Relaxed structures from a DFT study of one Sr atom on free-standing pristine monolayer 1H-NbS2

They can include metastable forms and reference structures, such as a clean host or a free molecule. Learned potentials proposed many of the starting structures, and made any amorphous part.

A slab (Nb16S32Sr), relaxed in rev-vdW-DF2:
49
Lattice="13.3287 0 0 -6.6643 11.543 0 0 0 17" pbc="T T F"
S 5.01 0.95 6.018
S 8.304 0.956 6.035
S 6.662 3.846 5.984
S -0.012 3.855 6.035
S 3.321 3.867 6.035
S 9.986 3.869 6.035
S 4.974 6.729 6.036
S 8.343 6.724 6.019
S -3.331 9.615 6.025
S 3.318 9.621 6.035
S 1.656 0.967 6.086
S 11.651 0.965 6.078
S -1.68 6.738 6.06
S 1.655 6.737 6.053
S -0.013 9.624 6.059
S 6.652 9.62 6.086
Nb 3.393 1.936 7.574
Nb 9.95 1.948 7.578
Nb -0.012 1.965 7.602
Nb 6.646 1.971 7.587
Nb -1.666 4.79 7.609
Nb 1.653 4.793 7.605
Nb 5.048 4.778 7.583
Nb 8.278 4.797 7.588
Nb 6.682 7.633 7.575
Nb -3.365 7.715 7.608
Nb -0.003 7.694 7.613
Nb 3.337 7.71 7.605
Nb -4.951 10.55 7.599
Nb -1.702 10.594 7.607
Nb 1.68 10.585 7.608
Nb 4.954 10.566 7.602
S 3.343 3.858 9.148
S 4.991 6.714 9.149
S 1.721 0.997 9.157
S 5.013 0.972 9.169
S 8.301 0.976 9.156
S 11.594 0.998 9.171
S 6.659 3.847 9.192
S -0.007 3.857 9.199
S 9.967 3.861 9.156
S -1.687 6.733 9.166
S 1.665 6.731 9.169
S 8.326 6.711 9.17
S 6.659 9.549 9.158
S -3.329 9.615 9.208
S -0.013 9.633 9.166
S 3.318 9.616 9.199
Sr -6.661 11.539 11.016

A slab (Nb16S32Sr), relaxed in rev-vdW-DF2:
49
Lattice="13.3287 0 0 -6.6643 11.543 0 0 0 17" pbc="T T F"
S -0.006 9.621 5.947
S 1.672 0.955 6
S 4.991 0.962 5.989
S 8.319 0.957 5.976
S 11.63 0.956 6.013
S -0.014 3.875 6.01
S 3.338 3.861 5.959
S 6.65 3.865 6.01
S 9.973 3.859 5.956
S -1.671 6.741 5.976
S 1.651 6.745 5.989
S 4.996 6.731 6.001
S 8.307 6.733 6.013
S -3.338 9.622 5.987
S 3.312 9.623 5.987
S 6.653 9.604 5.96
Nb -0.003 1.925 7.504
Nb 6.677 1.929 7.545
Nb 3.348 1.97 7.527
Nb 9.948 1.974 7.531
Nb -1.734 4.821 7.531
Nb 1.714 4.812 7.53
Nb -3.33 7.682 7.545
Nb -0.016 7.728 7.539
Nb 3.339 7.692 7.548
Nb -5.031 10.539 7.527
Nb 5.015 10.53 7.531
Nb -1.635 10.559 7.536
Nb 1.63 10.574 7.54
Nb 4.968 4.808 7.565
Nb 8.353 4.791 7.565
Nb 6.647 7.72 7.566
S 1.687 0.948 9.095
S 11.623 0.949 9.091
S 4.984 0.964 9.092
S 8.326 0.961 9.111
S 3.32 3.848 9.147
S -0.011 3.885 9.093
S 6.652 3.855 9.117
S -1.67 6.732 9.111
S 1.65 6.735 9.099
S 4.989 6.735 9.128
S 8.317 6.736 9.114
S -3.344 9.627 9.095
S -0.008 9.622 9.137
S 3.319 9.628 9.103
S 6.656 9.626 9.147
S 9.993 3.848 9.152
Sr -0.014 1.927 11.053

A slab (Nb16S32Sr), relaxed in rev-vdW-DF2:
49
Lattice="13.3287 0 0 -6.6643 11.543 0 0 0 17" pbc="T T F"
S 1.668 6.733 5.946
S 1.66 0.988 6.01
S 5.01 0.974 5.961
S 8.324 0.977 6.013
S 11.647 0.971 5.955
S 6.668 3.845 6.004
S 9.98 3.846 6.013
S 0.004 3.854 5.976
S 3.324 3.857 5.987
S -1.664 6.735 5.99
S 4.986 6.736 5.987
S 8.326 6.718 5.961
S -3.319 9.612 6.003
S 0 9.617 5.99
S 3.329 9.613 5.976
S 6.639 9.612 6.01
Nb -0.062 1.934 7.532
Nb 3.386 1.93 7.53
Nb -1.655 4.792 7.546
Nb 1.658 4.841 7.54
Nb 5.005 4.806 7.548
Nb 6.686 7.646 7.531
Nb -3.357 7.651 7.528
Nb 0.042 7.671 7.538
Nb 3.301 7.686 7.54
Nb -4.998 10.581 7.504
Nb -1.64 10.625 7.528
Nb 1.688 10.58 7.546
Nb 4.959 10.63 7.531
Nb 6.641 1.92 7.566
Nb 10.03 1.904 7.567
Nb 8.322 4.832 7.566
S 1.663 0.997 9.092
S 4.992 0.962 9.146
S 8.325 0.967 9.116
S 0.005 3.845 9.112
S 3.323 3.848 9.102
S 6.661 3.85 9.126
S 9.99 3.85 9.116
S -1.67 6.74 9.095
S 1.666 6.734 9.14
S 4.993 6.741 9.102
S 8.328 6.739 9.146
S -3.306 9.604 9.095
S -0.007 9.62 9.095
S 3.337 9.616 9.112
S 6.632 9.605 9.092
S 11.667 0.96 9.154
Sr -5.005 10.585 11.054

A slab (Nb16S32Sr), relaxed in rev-vdW-DF2:
49
Lattice="13.3287 0 0 -6.6643 11.543 0 0 0 17" pbc="T T F"
S 8.3 0.976 6.034
S 11.62 0.967 5.992
S -0.024 3.883 5.996
S 3.287 3.875 6.031
S 6.625 3.885 6.009
S 9.949 3.874 6.001
S 1.64 6.748 6.015
S 8.278 6.748 6.005
S -1.693 6.754 6.034
S -0.041 9.643 6.037
S 3.308 9.635 6.019
S 6.617 9.643 6.031
S 1.623 0.988 6.076
S 4.963 0.978 6.05
S 4.956 6.758 6.054
S -3.362 9.641 6.054
Nb -0.109 1.984 7.561
Nb 3.317 1.975 7.586
Nb 6.644 1.975 7.564
Nb 10.007 1.961 7.569
Nb -1.696 4.783 7.568
Nb 1.617 4.831 7.592
Nb 4.967 4.802 7.594
Nb 8.306 4.826 7.574
Nb -3.39 7.68 7.564
Nb 0.001 7.707 7.589
Nb 3.269 7.729 7.598
Nb 6.658 7.723 7.593
Nb -5.053 10.569 7.584
Nb -1.684 10.594 7.591
Nb 1.654 10.576 7.589
Nb 4.958 10.618 7.592
S 1.565 1.02 9.134
S 8.308 0.994 9.122
S 9.953 3.872 9.146
S -1.704 6.738 9.122
S 4.963 6.754 9.142
S 5.025 1.017 9.169
S 11.615 0.989 9.164
S -0.046 3.875 9.16
S 3.288 3.876 9.175
S 6.646 3.878 9.154
S 1.63 6.744 9.176
S 8.294 6.734 9.158
S -3.367 9.568 9.164
S -0.034 9.638 9.166
S 3.307 9.645 9.173
S 6.617 9.642 9.174
Sr 3.269 0.033 11.008

A slab (Nb16S32Sr), relaxed in rev-vdW-DF2:
49
Lattice="13.3287 0 0 -6.6643 11.543 0 0 0 17" pbc="T T F"
S 3.429 3.766 5.523
S 5.116 0.826 5.653
S 1.597 6.733 5.727
S 5.012 6.655 5.74
S -3.199 9.349 5.655
S 6.567 9.473 5.654
S 6.831 3.749 5.829
S 8.427 6.541 5.841
S 3.343 9.498 5.841
S 11.572 0.881 5.901
S 0.044 9.48 5.855
S 8.429 0.919 5.955
S -1.597 6.397 6.204
S 10.281 3.768 6.318
Nb 1.873 4.803 7.043
Nb -4.957 10.206 7.006
S 1.351 0.967 7.108
Nb 3.528 1.867 7.102
Nb 5.046 4.724 7.253
Nb 6.714 7.524 7.295
Nb 3.345 7.553 7.349
Nb -1.686 10.501 7.296
Nb 6.651 1.828 7.371
Nb 1.695 10.464 7.428
Nb 4.955 10.562 7.362
Nb 8.345 4.757 7.534
Nb -3.359 7.595 7.458
Nb -0.01 7.662 7.511
Nb 10.08 1.697 7.658
S 0.006 3.482 7.885
Nb -1.938 4.927 8.301
S 3.337 3.718 8.717
S 6.729 9.529 8.784
S 4.859 0.887 8.855
S 6.588 3.749 8.937
S 5.029 6.598 8.873
S 3.365 9.442 8.935
S -3.452 9.696 8.862
S 8.222 0.839 9.016
S 1.674 6.469 8.951
S 8.267 6.699 9.021
S -0.047 9.633 8.966
S -1.72 7.105 9.248
S 11.572 0.673 9.267
S 9.716 3.599 9.352
Nb 0.964 4.276 9.958
Sr 1.024 0.398 10.055
S -1.087 4.671 10.767
S 1.732 2.787 11.477

A slab (Nb16S32Sr), relaxed in rev-vdW-DF2:
49
Lattice="13.3287 0 0 -6.6643 11.543 0 0 0 17" pbc="T T F"
S -1.665 6.738 5.947
S 1.679 0.979 5.959
S 4.992 0.983 6.013
S 8.314 0.977 5.956
S 11.657 0.994 6.012
S -0.008 3.863 5.985
S 3.338 3.851 6
S 6.647 3.852 6.009
S 10 3.86 5.975
S 1.654 6.741 5.987
S 4.994 6.722 5.958
S 8.332 6.74 5.989
S -3.333 9.623 5.988
S -0.003 9.62 5.976
S 3.307 9.618 6.009
S 6.678 9.618 6.001
Nb 0.058 1.935 7.53
Nb 9.935 1.941 7.531
Nb -1.673 4.844 7.539
Nb 1.676 4.806 7.547
Nb 8.338 4.796 7.545
Nb -3.292 7.679 7.537
Nb -0.03 7.693 7.539
Nb 3.359 7.653 7.529
Nb 6.637 7.658 7.527
Nb -4.973 10.631 7.528
Nb -1.648 10.586 7.546
Nb 1.629 10.634 7.53
Nb 5.001 10.585 7.504
Nb 3.307 1.928 7.565
Nb 6.697 1.914 7.565
Nb 4.99 4.837 7.564
S 1.661 0.967 9.147
S 4.993 0.973 9.114
S 11.66 1.004 9.091
S -0.008 3.855 9.102
S 3.33 3.856 9.126
S 6.657 3.856 9.116
S 10.001 3.852 9.111
S -1.667 6.739 9.137
S 1.662 6.746 9.098
S 4.996 6.744 9.146
S 8.326 6.745 9.092
S -3.34 9.626 9.095
S 0.005 9.623 9.11
S 3.301 9.61 9.093
S 6.692 9.609 9.095
S 8.334 0.966 9.152
Sr 4.993 10.593 11.053
